Relaxed surfaces of Ru4Rh5 (I4/mmm)

Miller indices refer to the conventional cell with roughly a = 8.1 Å, c = 3.8 Å. A slab's termination, or an adsorbate's site, needn't be the most stable one. Unless it was free, the lattice is the bulk crystal's, which may come from another functional.

A (001) slab (30 Rh and 24 Ru atoms), relaxed in r2SCAN:
54
Lattice="8.047 0 0 0 8.047 0 0 0 23.8941" pbc="T T F"
Rh 0 0 7.254
Ru 2.744 0 7.303
Ru 5.303 0 7.303
Ru 0 2.744 7.303
Rh 2.673 2.673 7.266
Rh 5.374 2.673 7.266
Ru 0 5.303 7.303
Rh 2.673 5.374 7.266
Rh 5.374 5.374 7.266
Ru 4.024 1.288 9.082
Rh 1.355 1.355 9.077
Rh 6.692 1.355 9.077
Ru 1.288 4.024 9.082
Rh 4.024 4.024 9.116
Ru 6.759 4.024 9.082
Rh 1.355 6.692 9.077
Rh 6.692 6.692 9.077
Ru 4.024 6.759 9.082
Rh 0 0 10.999
Ru 2.73 0 11.01
Ru 5.317 0 11.01
Ru 0 2.73 11.01
Rh 2.67 2.67 11.006
Rh 5.377 2.67 11.006
Ru 0 5.317 11.01
Rh 2.67 5.377 11.006
Rh 5.377 5.377 11.006
Ru 4.024 1.293 12.884
Rh 1.354 1.354 12.888
Rh 6.693 1.354 12.888
Ru 1.293 4.024 12.884
Rh 4.024 4.024 12.895
Ru 6.754 4.024 12.884
Rh 1.354 6.693 12.888
Rh 6.693 6.693 12.888
Ru 4.024 6.754 12.884
Rh 0 0 14.778
Ru 2.736 0 14.812
Ru 5.311 0 14.812
Ru 0 2.736 14.812
Rh 2.668 2.668 14.817
Rh 5.379 2.668 14.817
Ru 0 5.311 14.812
Rh 2.668 5.379 14.817
Rh 5.379 5.379 14.817
Ru 4.024 1.28 16.591
Rh 1.35 1.35 16.628
Rh 6.697 1.35 16.628
Ru 1.28 4.024 16.591
Rh 4.024 4.024 16.64
Ru 6.767 4.024 16.591
Rh 1.35 6.697 16.628
Rh 6.697 6.697 16.628
Ru 4.024 6.767 16.591

A (301) slab (25 Rh and 20 Ru atoms), relaxed in r2SCAN:
45
Lattice="8.043 0 0 4.0175 6.9678 0 0 0 23.2636" pbc="T T F"
Rh 2.681 1.549 7.303
Rh 5.371 1.545 7.288
Rh 8.035 1.578 7.279
Rh 4.022 3.881 7.288
Ru 6.716 3.88 7.342
Ru 9.353 3.911 7.347
Ru 8.06 6.149 7.347
Rh 5.38 6.173 7.279
Ru 10.67 6.164 7.339
Rh 5.354 0.005 9.432
Ru 6.681 2.369 9.413
Rh 2.678 4.636 9.432
Ru 5.389 4.604 9.413
Ru 8.007 4.626 9.392
Rh 12.057 6.966 9.449
Ru 4.055 2.343 9.453
Rh 9.374 2.334 9.459
Rh 6.704 6.955 9.459
Ru 3.992 0.829 11.632
Rh 6.704 0.799 11.643
Ru 2.712 3.044 11.632
Ru 5.33 3.079 11.576
Rh 8.042 3.074 11.62
Rh 4.041 5.409 11.643
Rh 6.68 5.432 11.62
Rh 9.382 5.42 11.632
Ru 1.374 0.794 11.687
Ru 2.649 1.53 13.811
Rh 5.373 1.539 13.804
Rh 4.017 3.886 13.804
Rh 6.707 3.875 13.815
Rh 9.393 3.868 13.832
Rh 8.043 6.205 13.832
Ru 8.066 1.504 13.85
Ru 5.332 6.237 13.85
Ru 10.757 6.215 13.872
Ru 8.094 4.676 15.925
Ru 10.704 4.692 15.917
Ru 9.411 6.93 15.917
Ru 12.048 6.961 15.922
Rh 4.023 2.324 15.961
Rh 6.711 2.295 15.985
Rh 9.376 2.328 15.975
Rh 5.341 4.668 15.985
Rh 6.7 6.96 15.975

A (211) slab (20 Rh and 16 Ru atoms), relaxed in r2SCAN:
36
Lattice="5.9973 0 0 -1.796 7.8399 0 0 0 24.0226" pbc="T T F"
Rh 0.6 6.986 7.317
Ru 1.783 1.843 7.399
Ru 1.183 4.383 7.398
Rh 0.035 0.005 8.146
Rh -0.555 2.636 8.128
Rh -1.184 5.227 8.139
Rh 3.614 0.831 8.932
Ru 2.986 3.449 8.898
Ru 2.366 6.027 8.963
Ru 0.614 4.316 9.829
Rh 1.211 1.643 9.857
Ru 0.031 6.844 9.865
Rh 4.789 2.474 10.73
Rh 4.188 5.097 10.715
Rh 3.586 7.683 10.741
Rh 2.376 3.298 11.546
Ru 1.756 5.934 11.535
Ru 2.956 0.639 11.577
Ru -0.551 6.782 12.445
Ru 0.649 1.487 12.487
Rh 0.029 4.122 12.476
Rh 4.215 2.323 13.308
Rh 3.614 4.946 13.292
Rh 3.02 7.578 13.282
Ru 2.374 0.576 14.158
Ru 1.791 3.105 14.193
Rh 1.194 5.777 14.166
Ru 0.04 1.393 15.059
Ru -0.58 3.971 15.125
Rh -1.208 6.589 15.09
Rh 3.589 2.193 15.884
Rh 2.96 4.785 15.894
Rh 2.371 7.415 15.877
Ru 1.223 3.037 16.625
Ru 0.622 5.577 16.624
Rh 1.806 0.434 16.705

A (411) slab (60 Rh and 48 Ru atoms), relaxed in r2SCAN:
108
Lattice="8.043 0 0 2.6943 17.5842 0 0 0 24.8461" pbc="T T F"
Rh 1.329 2.56 7.338
Rh 4.021 2.574 7.311
Rh 6.704 2.57 7.32
Rh 2.69 0.383 7.861
Ru 5.384 0.409 7.922
Ru 7.995 0.393 7.932
Rh 4.029 9.142 7.875
Ru 6.721 9.107 7.913
Ru 9.366 9.086 7.932
Rh 5.389 6.969 8.416
Rh 6.733 15.763 8.417
Ru 2.628 6.989 8.483
Ru 8.064 7.005 8.483
Ru 3.984 15.796 8.458
Ru 9.422 15.804 8.471
Rh 1.355 4.72 8.929
Rh 4.018 4.716 8.933
Rh 6.706 4.721 8.94
Rh 2.7 13.51 8.994
Rh 5.366 13.485 8.994
Rh 8.058 13.507 9.015
Ru 5.32 2.414 9.531
Rh 9.388 11.243 9.51
Ru 2.733 2.465 9.551
Rh 8.034 2.452 9.564
Ru 6.684 11.234 9.552
Ru 4.06 11.255 9.571
Rh 1.337 0.2 10.127
Ru 4.051 0.232 10.107
Ru 6.666 0.208 10.091
Rh 2.683 9.018 10.1
Ru 5.406 9.049 10.059
Ru 8.017 9.034 10.061
Rh 1.338 6.719 10.693
Rh 4.027 6.733 10.695
Rh 6.71 6.75 10.711
Rh 2.686 15.516 10.688
Rh 5.374 15.527 10.701
Rh 8.055 15.543 10.717
Ru 2.655 4.434 11.261
Rh 5.361 4.475 11.283
Ru 8.076 4.48 11.306
Ru 4.003 13.218 11.264
Rh 6.709 13.268 11.292
Ru 9.429 13.268 11.298
Ru 3.99 2.235 11.801
Ru 1.37 2.284 11.831
Rh 6.7 2.254 11.836
Ru 5.343 11.031 11.754
Rh 8.059 11.049 11.818
Ru 2.719 11.085 11.816
Rh 2.699 0.01 12.431
Rh 8.041 -0.002 12.427
Rh 1.349 8.794 12.42
Rh 4.047 8.809 12.42
Rh 6.691 8.782 12.415
Rh 8.037 17.567 12.426
Rh 2.69 6.538 13.011
Ru 8.02 6.508 13.015
Ru 5.4 6.557 13.045
Rh 4.026 15.328 13.029
Ru 9.366 15.292 13.03
Ru 6.742 15.345 13.092
Ru 1.314 4.312 13.54
Ru 2.656 13.108 13.548
Rh 4.029 4.317 13.563
Ru 6.735 4.358 13.585
Rh 5.376 13.109 13.554
Ru 8.081 13.159 13.582
Rh 2.68 2.042 14.135
Rh 4.03 10.834 14.129
Rh 6.711 10.849 14.145
Rh 5.363 2.059 14.151
Rh 8.053 2.073 14.153
Rh 9.399 10.861 14.158
Ru 5.339 8.56 14.739
Rh 8.053 8.592 14.72
Rh 9.401 17.358 14.746
Ru 2.725 8.584 14.755
Ru 4.068 17.342 14.786
Ru 6.679 17.327 14.787
Rh 1.356 6.34 15.282
Ru 6.657 6.327 15.295
Ru 4.07 6.378 15.315
Rh 2.697 15.133 15.336
Ru 5.4 15.142 15.294
Ru 8.024 15.121 15.275
Rh 4.027 12.869 15.831
Rh 2.685 4.071 15.906
Rh 5.373 4.076 15.913
Rh 8.035 4.072 15.917
Rh 6.718 12.891 15.852
Rh 9.385 12.866 15.852
Ru 1.326 1.787 16.363
Rh 4.001 1.823 16.43
Ru 6.762 1.803 16.363
Ru 2.663 10.573 16.375
Rh 5.351 10.613 16.43
Ru 8.1 10.58 16.388
Ru 1.395 8.399 16.914
Ru 4.007 8.384 16.924
Ru 2.719 17.291 16.914
Ru 5.363 17.269 16.933
Rh 6.7 8.409 16.985
Rh 8.056 17.234 16.971
Rh 2.686 6.222 17.526
Rh 5.369 6.218 17.535
Rh 8.061 6.232 17.508

A (411) slab (30 Rh and 24 Ru atoms), relaxed in r2SCAN with the first 24 atoms held:
54
Lattice="8.043 0 0 1.3472 8.7921 0 0 0 24.2486" pbc="T T F"
Rh 2.672 2.035 10.083
Rh 5.365 2.044 10.09
Rh 8.058 2.053 10.098
Ru 5.344 8.542 10.68
Ru 2.715 8.582 10.714
Rh 8.051 8.576 10.682
Rh 1.347 6.348 11.234
Ru 6.683 6.341 11.202
Ru 4.055 6.381 11.236
Rh 2.686 4.088 11.826
Rh 5.379 4.097 11.833
Rh 8.036 4.079 11.818
Ru 1.318 1.794 12.415
Rh 4.026 1.827 12.417
Ru 6.733 1.834 12.449
Ru 4.004 8.385 12.937
Ru 1.376 8.425 12.971
Rh 6.712 8.392 12.969
Rh 2.701 6.141 13.568
Rh 5.358 6.122 13.553
Rh 8.051 6.131 13.561
Ru 6.683 3.838 14.15
Rh 1.347 3.871 14.152
Ru 4.055 3.878 14.184
Ru 2.665 4.407 7.345
Ru 8.051 4.417 7.326
Rh 5.371 4.46 7.29
Rh 6.722 2.274 7.811
Ru 1.361 2.327 7.873
Ru 3.968 2.303 7.876
Rh 2.692 0.026 8.399
Rh 8.044 0.019 8.411
Rh 6.701 8.789 8.39
Rh 2.682 6.553 8.921
Ru 8.018 6.536 8.966
Ru 5.403 6.561 8.995
Ru 1.309 4.342 9.467
Rh 4.024 4.327 9.511
Ru 6.74 4.36 9.476
Rh 2.691 1.625 14.689
Ru 7.997 1.594 14.698
Ru 5.407 1.653 14.724
Rh 2.676 8.153 15.313
Rh 5.365 8.153 15.306
Rh 8.056 8.154 15.304
Ru 1.395 5.866 15.8
Ru 4.002 5.867 15.794
Rh 6.69 5.89 15.838
Ru 2.736 3.683 16.338
Ru 5.345 3.655 16.338
Rh 8.036 3.688 16.401
Rh 1.354 1.507 16.917
Rh 4.024 1.498 16.937
Rh 6.708 1.495 16.944

A (110) slab (15 Rh and 12 Ru atoms), relaxed in r2SCAN with the first 9 atoms held:
27
Lattice="3.7896 0 0 1.8948 5.6901 0 0 0 29.5767" pbc="T T F"
Rh 0 0 12.9
Rh 1.895 1.914 12.9
Rh 3.79 3.776 12.9
Rh 1.895 0 14.814
Ru 3.79 1.934 14.834
Ru 1.895 3.756 14.834
Rh 0 0 16.677
Ru 1.895 1.934 16.656
Ru 3.79 3.756 16.656
Rh 1.895 0 7.304
Rh 3.79 1.883 7.288
Rh 1.895 3.807 7.288
Rh 0 0 9.131
Ru 1.895 1.955 9.113
Ru 3.79 3.735 9.113
Rh 1.895 0 10.993
Ru 3.79 1.929 10.975
Ru 1.895 3.761 10.975
Rh 1.895 0 18.583
Rh 3.79 1.914 18.587
Rh 1.895 3.776 18.587
Rh 0 0 20.495
Ru 1.895 1.929 20.548
Ru 3.79 3.761 20.548
Rh 1.895 0 22.322
Ru 3.79 1.923 22.271
Ru 1.895 3.767 22.271

A (101) slab (15 Rh and 12 Ru atoms), relaxed in r2SCAN:
27
Lattice="5.9973 0 0 0.5987 5.9673 0 0 0 23.6075" pbc="T T F"
Rh 2.393 0.332 7.331
Rh 0.569 2.348 7.331
Ru 4.739 4.288 7.409
Rh 6.58 5.953 8.333
Ru 4.18 2.061 8.399
Ru 2.468 3.953 8.399
Ru 1.854 1.678 9.511
Rh 6.024 3.603 9.516
Rh 4.186 5.634 9.516
Rh 5.389 1.275 10.678
Ru 3.546 3.208 10.652
Rh 1.806 5.235 10.678
Ru 2.964 0.946 11.804
Ru 1.237 2.855 11.804
Rh 5.399 4.884 11.804
Rh 4.81 2.526 12.929
Rh 2.994 4.534 12.929
Ru 0.655 0.593 12.955
Rh 4.175 0.198 14.091
Ru 2.347 2.123 14.097
Rh 0.614 4.134 14.091
Ru 6.019 1.74 15.208
Ru 2.332 5.815 15.208
Rh 4.217 3.815 15.275
Ru 6.058 5.481 16.198
Rh 3.632 1.453 16.277
Rh 1.809 3.469 16.277

A (321) slab (60 Rh and 48 Ru atoms), relaxed in r2SCAN:
108
Lattice="11.0515 0 0 3.2487 11.5463 0 0 0 25.9587" pbc="T T F"
Rh 10.982 0.025 7.364
Ru 8.41 3.831 7.401
Ru 10.039 9.637 7.404
Rh 8.426 0.104 7.918
Rh 10.027 5.896 7.942
Rh 3.196 7.837 7.949
Rh 1.557 2.057 7.957
Ru 5.936 3.957 8.025
Ru 7.57 9.747 8.023
Rh 5.861 0.191 8.542
Ru 10.077 2.177 8.536
Rh 3.257 4.049 8.531
Rh 7.472 5.947 8.518
Rh 4.885 9.858 8.509
Ru 11.69 7.949 8.602
Rh 3.249 0.306 9.129
Ru 7.453 2.274 9.123
Rh 4.867 6.087 9.139
Ru 9.093 8.046 9.104
Ru 11.675 4.144 9.187
Ru 13.297 9.922 9.16
Rh 4.867 2.351 9.727
Ru 9.133 4.259 9.743
Rh 2.26 6.192 9.748
Rh 6.489 8.134 9.734
Rh 0.66 0.435 9.805
Ru 10.755 10.021 9.751
Rh 9.103 0.553 10.413
Ru 2.262 2.548 10.388
Rh 6.491 4.391 10.441
Rh 10.738 6.323 10.405
Ru 3.886 8.317 10.368
Rh 8.126 10.156 10.44
Ru 10.741 2.633 11.018
Ru 12.377 8.39 11.018
Rh 6.508 0.68 11.086
Ru 3.887 4.482 11.09
Rh 8.132 6.448 11.07
Ru 5.51 10.258 11.101
Rh 3.896 0.78 11.723
Rh 8.13 2.721 11.709
Ru 1.335 4.58 11.678
Rh 5.521 6.563 11.732
Rh 9.76 8.485 11.713
Ru 2.958 10.35 11.683
Rh 1.314 0.884 12.329
Rh 2.937 6.654 12.32
Ru 5.5 2.852 12.373
Rh 9.747 4.719 12.359
Ru 7.125 8.618 12.363
Rh 11.372 10.496 12.36
Ru 2.947 2.942 12.931
Ru 4.573 8.724 12.931
Rh 9.747 0.993 12.963
Ru 7.118 4.809 13.028
Rh 11.37 6.759 12.995
Ru 8.741 10.574 13.028
Rh 7.129 1.098 13.639
Rh 11.37 3.033 13.6
Ru 4.565 4.9 13.586
Rh 8.751 6.868 13.63
Rh 12.993 8.802 13.598
Ru 6.189 10.68 13.595
Rh 4.544 1.188 14.227
Rh 1.935 5.03 14.25
Rh 6.169 6.972 14.236
Rh 3.554 10.813 14.245
Ru 8.73 3.172 14.281
Ru 10.356 8.947 14.276
Rh 1.934 1.303 14.889
Ru 6.178 3.269 14.869
Ru 10.376 5.118 14.941
Rh 3.557 7.071 14.873
Ru 7.804 9.04 14.858
Ru 11.988 10.907 14.941
Rh 3.574 3.361 15.518
Rh 12.014 7.199 15.546
Rh 5.188 9.142 15.519
Rh 10.379 1.429 15.554
Ru 7.803 5.203 15.571
Ru 9.428 10.98 15.591
Rh 7.805 1.559 16.21
Ru 11.984 3.493 16.216
Rh 5.198 5.4 16.232
Rh 9.406 7.316 16.154
Ru 13.61 9.277 16.207
Rh 6.825 11.164 16.225
Rh 5.198 1.665 16.82
Ru 9.442 3.608 16.772
Ru 2.612 5.478 16.836
Rh 6.816 7.446 16.83
Ru 11.068 9.376 16.799
Ru 4.221 11.252 16.854
Rh 2.593 1.804 17.441
Rh 6.808 3.702 17.427
Ru 11.04 5.575 17.422
Rh 4.205 7.56 17.416
Rh 8.429 9.44 17.449
Ru 12.676 11.348 17.356
Ru 4.129 3.794 17.933
Ru 5.744 9.551 17.936
Rh 11.09 1.856 18.016
Rh 8.508 5.695 18.002
Rh 12.691 7.648 18.04
Rh 10.118 11.461 18.01
Ru 1.655 3.921 18.557
Rh 10.135 7.726 18.595
Ru 3.275 9.661 18.555

A (100) slab (15 Rh and 12 Ru atoms), relaxed in r2SCAN:
27
Lattice="3.7896 0 0 0 8.047 0 0 0 25.1733" pbc="T T F"
Rh 0 2.631 7.318
Rh 0 5.416 7.318
Ru 0 0 7.395
Ru 1.895 1.294 8.536
Ru 1.895 6.753 8.536
Rh 1.895 4.024 8.557
Ru 0 0 9.87
Rh 0 2.671 9.907
Rh 0 5.376 9.907
Rh 1.895 1.351 11.256
Ru 1.895 4.024 11.311
Rh 1.895 6.696 11.256
Rh 0 0 12.587
Ru 0 2.744 12.587
Ru 0 5.303 12.587
Rh 1.895 1.351 13.917
Ru 1.895 4.024 13.862
Rh 1.895 6.696 13.917
Ru 0 0 15.303
Rh 0 2.671 15.266
Rh 0 5.376 15.266
Ru 1.895 1.294 16.638
Rh 1.895 4.024 16.616
Ru 1.895 6.753 16.638
Ru 0 0 17.778
Rh 0 2.631 17.856
Rh 0 5.416 17.856

A (321) slab (30 Rh and 24 Ru atoms), relaxed in r2SCAN with the first 21 atoms held:
54
Lattice="5.9973 0 0 -2.9933 10.6384 0 0 0 25.9209" pbc="T T F"
Rh 0 0 11.018
Ru 2.965 3.556 10.981
Ru 0.039 7.082 11.056
Ru 0.638 4.589 11.634
Rh 3.583 1.008 11.657
Rh 3.603 8.096 11.674
Rh 1.217 2.03 12.303
Rh 4.201 5.581 12.286
Ru 1.169 9.088 12.326
Rh 4.8 3.038 12.942
Ru 1.768 6.594 12.904
Ru -1.158 10.12 12.979
Rh 5.399 0.495 13.597
Rh 2.386 4.046 13.58
Ru -0.56 7.627 13.557
Ru 2.965 1.487 14.249
Rh 0.02 5.068 14.227
Rh 3.004 8.619 14.209
Ru 0.57 9.632 14.827
Ru 0.638 2.52 14.902
Rh 3.603 6.076 14.865
Ru 2.431 0.97 7.357
Rh 0.005 1.982 7.894
Rh 2.997 5.509 7.925
Ru -0.014 9.203 7.98
Rh 0.615 6.593 8.496
Rh -2.349 10.141 8.478
Ru 3.575 3.021 8.554
Ru 4.197 0.485 9.066
Rh -1.76 7.589 9.093
Ru 1.243 4.038 9.152
Ru 1.831 1.563 9.69
Rh -1.173 5.059 9.727
Rh 1.824 8.602 9.691
Ru 2.344 6.043 10.342
Rh -0.589 2.542 10.362
Rh -0.572 9.618 10.395
Ru 1.262 0.026 15.535
Rh 4.204 3.544 15.513
Rh 1.184 7.09 15.49
Rh 4.783 1.004 16.128
Ru 1.765 4.521 16.173
Rh -1.209 8.112 16.196
Ru 2.358 2.049 16.761
Ru -0.586 5.596 16.823
Rh 2.382 9.111 16.794
Ru 0.021 3.041 17.376
Rh 2.962 6.567 17.404
Rh 0.002 10.125 17.416
Ru 0.633 7.517 17.907
Rh 0.6 0.573 17.976
Rh 3.58 4.074 18.007
Ru 1.193 5.091 18.527
Rh 4.196 1.587 18.566

A (111) slab (35 Rh and 28 Ru atoms), relaxed in r2SCAN:
63
Lattice="8.8947 0 0 -1.6146 8.7469 0 0 0 24.915" pbc="T T F"
Rh 6.495 1.997 7.303
Ru -0.012 4.83 7.382
Ru 2.528 7.882 7.382
Rh 2.073 0.762 7.806
Rh 6.907 6.57 7.806
Rh 4.477 3.676 7.851
Ru -0.005 2.536 8.291
Rh 2.415 5.393 8.263
Ru 4.785 8.292 8.291
Ru 4.426 1.206 8.831
Ru 6.898 4.176 8.831
Rh 0.406 7.065 8.758
Rh 8.877 0.015 9.231
Rh 2.409 2.908 9.258
Rh 4.857 5.85 9.258
Rh 6.88 1.677 9.792
Ru 0.37 4.584 9.813
Ru 2.839 7.551 9.813
Ru 2.49 0.45 10.379
Rh 4.875 3.346 10.392
Ru 7.289 6.217 10.379
Rh 0.43 2.13 10.885
Rh 2.841 5.039 10.902
Rh 5.263 7.938 10.885
Ru 4.806 0.882 11.425
Ru 7.285 3.86 11.425
Rh 0.804 6.734 11.426
Rh -1.202 8.404 11.937
Ru 2.826 2.528 11.951
Ru 5.307 5.509 11.951
Rh 7.28 1.344 12.458
Rh 0.801 4.246 12.458
Rh 3.25 7.189 12.458
Ru 2.84 0.16 12.964
Rh 5.253 3.031 12.978
Ru 7.638 5.925 12.964
Ru 0.859 1.806 13.49
Rh 3.247 4.701 13.489
Ru 5.66 7.574 13.49
Rh 5.236 0.557 14.03
Rh 7.682 3.497 14.03
Rh 1.21 6.396 14.013
Ru 3.176 2.237 14.536
Ru 5.656 5.218 14.536
Rh -0.824 8.089 14.523
Rh 7.68 1.011 15.123
Ru 1.212 3.884 15.102
Ru 3.681 6.85 15.102
Rh 5.683 2.673 15.684
Rh -0.807 5.585 15.657
Rh 1.642 8.526 15.657
Ru 1.24 1.482 16.084
Ru 6.048 7.259 16.084
Rh 3.645 4.37 16.157
Ru 5.67 0.152 16.624
Ru 8.16 3.143 16.624
Rh 1.636 6.041 16.652
Rh 3.592 1.926 17.109
Rh 6.038 4.865 17.109
Rh -0.427 7.758 17.064
Ru 1.522 3.552 17.533
Ru 4.063 6.605 17.533
Rh 8.065 0.69 17.612

A (310) slab (50 Rh and 40 Ru atoms), relaxed in r2SCAN:
90
Lattice="7.5793 0 0 1.8948 12.7235 0 0 0 27.1435" pbc="T T F"
Rh 7.58 0.122 7.384
Ru 1.885 4.193 7.394
Ru 5.695 4.196 7.395
Rh 1.896 6.693 8.143
Rh 5.684 6.703 8.143
Rh 3.788 11.093 8.141
Rh 7.58 11.094 8.138
Ru 3.79 2.628 8.195
Ru 7.579 2.598 8.159
Rh 1.934 0.882 8.896
Rh 5.648 0.881 8.899
Ru 3.795 5.049 8.894
Ru 7.576 5.067 8.918
Rh 1.898 9.306 8.937
Rh 5.681 9.344 8.931
Ru 1.894 3.408 9.74
Ru 5.685 3.405 9.744
Rh 3.787 7.625 9.734
Rh 7.583 7.628 9.734
Ru 1.893 11.785 9.778
Ru 5.685 11.837 9.812
Rh 3.789 1.673 10.613
Rh 7.581 1.677 10.626
Rh 1.895 5.917 10.629
Rh 5.685 5.922 10.626
Ru 3.791 10.236 10.559
Ru 7.579 10.232 10.552
Rh 5.683 8.487 11.439
Ru 3.79 12.67 11.431
Ru 7.578 12.67 11.43
Rh 3.787 4.238 11.475
Rh 7.582 4.241 11.478
Rh 1.897 8.485 11.451
Ru 1.896 11.046 12.246
Ru 5.684 11.031 12.238
Rh 1.885 2.533 12.321
Rh 5.694 2.537 12.316
Ru 3.787 6.771 12.354
Ru 7.582 6.766 12.353
Rh 3.792 9.326 13.13
Rh 7.578 9.322 13.12
Rh 3.79 0.832 13.166
Rh 7.579 0.832 13.17
Ru 1.896 5.142 13.18
Ru 5.684 5.142 13.175
Rh 3.787 3.398 14.014
Rh 7.58 3.401 14.023
Ru 1.895 7.581 13.968
Ru 5.683 7.581 13.963
Rh 3.789 11.891 13.978
Rh 7.579 11.892 13.974
Ru 3.792 5.952 14.79
Ru 7.577 5.957 14.79
Rh 1.885 10.187 14.827
Rh 5.694 10.191 14.823
Ru 1.896 1.693 14.906
Ru 5.683 1.677 14.897
Ru 3.789 0.054 15.713
Ru 7.581 0.053 15.714
Rh 1.897 4.236 15.704
Rh 5.683 4.238 15.693
Rh 3.792 8.486 15.668
Rh 7.577 8.482 15.666
Rh 1.895 6.801 16.517
Rh 5.684 6.807 16.515
Rh 7.577 11.047 16.517
Rh 3.79 11.05 16.531
Ru 3.788 2.487 16.584
Ru 7.579 2.492 16.591
Ru 1.894 0.887 17.331
Ru 5.686 0.938 17.366
Rh 3.793 5.099 17.409
Rh 7.576 5.096 17.41
Ru 1.895 9.318 17.399
Ru 5.685 9.316 17.403
Rh 1.898 3.379 18.212
Rh 5.681 3.418 18.206
Ru 3.785 7.675 18.249
Ru 7.583 7.656 18.225
Rh 1.932 11.843 18.245
Rh 5.646 11.841 18.247
Ru 3.79 10.096 18.949
Rh 3.791 1.63 19.002
Rh 7.578 1.629 19.005
Rh 1.895 6.02 19
Rh 5.684 6.031 19.001
Ru 7.58 10.125 18.985
Ru 1.884 8.528 19.748
Ru 5.695 8.53 19.749
Rh 7.578 12.601 19.759
